Co2BO3F (R-3c)

This crystal was built from Zn2BO3F (R-3c; itself a constructed crystal) by replacing Zn by Co.

How was it computed?
We optimised the atoms and lattice with plane-wave HSE06 in our DFT code, keeping the symmetry. We then ran G0W0@r2SCAN (VASP) on the result. For comparison we relaxed it with r2SCAN (our DFT code).

Computing times, on virtual CPUs of a shared AMD EPYC server
Method | k-points | One run
HSE06 (our DFT code) | 6×6×6 | 2 min on 16 CPUs
r2SCAN (our DFT code) | 6×6×6 | 1.8 min on 1 CPU
B3LYP (our DFT code) | 3×3×3 | 86 s on 2 CPUs
G0W0@r2SCAN (VASP) | 3×3×3 | not given
evGW0@r2SCAN (VASP) | 2×2×2 | not given
One run is the wall time to compute the 14-atom cell from scratch, at fixed geometry with those k-points, plus any analysis of its bands, orbitals and charges, which differs between methods. Semilocal runs correct the energies, forces and stresses of B3LYP (our DFT code) for a coarse k-mesh, and a single run's time leaves them out.

The G0W0@r2SCAN gap is rough, as its basis and k-mesh aren't fully converged. Bulk Co2BO3F was computed with parallel spins. At its relaxed geometry under PBEsol, the lower of two antiparallel starts ends about 40 meV per magnetic atom lower, so the moment, gap and stability given are not the ground state's.

Where are the atoms?
data_Co2BO3F
_symmetry_space_group_name_H-M 'R-3c'
_symmetry_Int_Tables_number 167
_cell_length_a 5.006
_cell_length_b 5.006
_cell_length_c 31.463
_cell_angle_alpha 90
_cell_angle_beta 90
_cell_angle_gamma 120
loop_
_atom_site_label
_atom_site_fract_x
_atom_site_fract_y
_atom_site_fract_z
B1 0 0 0.25
O1 0 0.2738 0.25
F1 0 0 0
Co1 0 0 0.0613

What does the calculation predict?
Property | Method and value
Band gap (eV) | HSE06 gives 4.20, G0W0@r2SCAN gives 3.67, r2SCAN gives 1.82
Formation energy (eV/atom) | HSE06 gives −2.154, r2SCAN gives −1.845
Spin moment per atom (μB) | HSE06 gives 0.86, r2SCAN gives 0.86
Volume per atom (Å³) | HSE06 gives 16.26, r2SCAN gives 16.00

The self-consistent evGW0@r2SCAN in the program VASP gives a band gap of 4.11 eV. PBEsol in our DFT code disagrees on the band gap, giving 0.26 eV. mBJ in the program VASP has no result, as it failed a test of convergence.

What is known of its stability?
At 0 K, PBEsol in our DFT code finds it unstable in this magnetic order, though the hybrid B3LYP in our DFT code finds no imaginary vibration at the zone centre.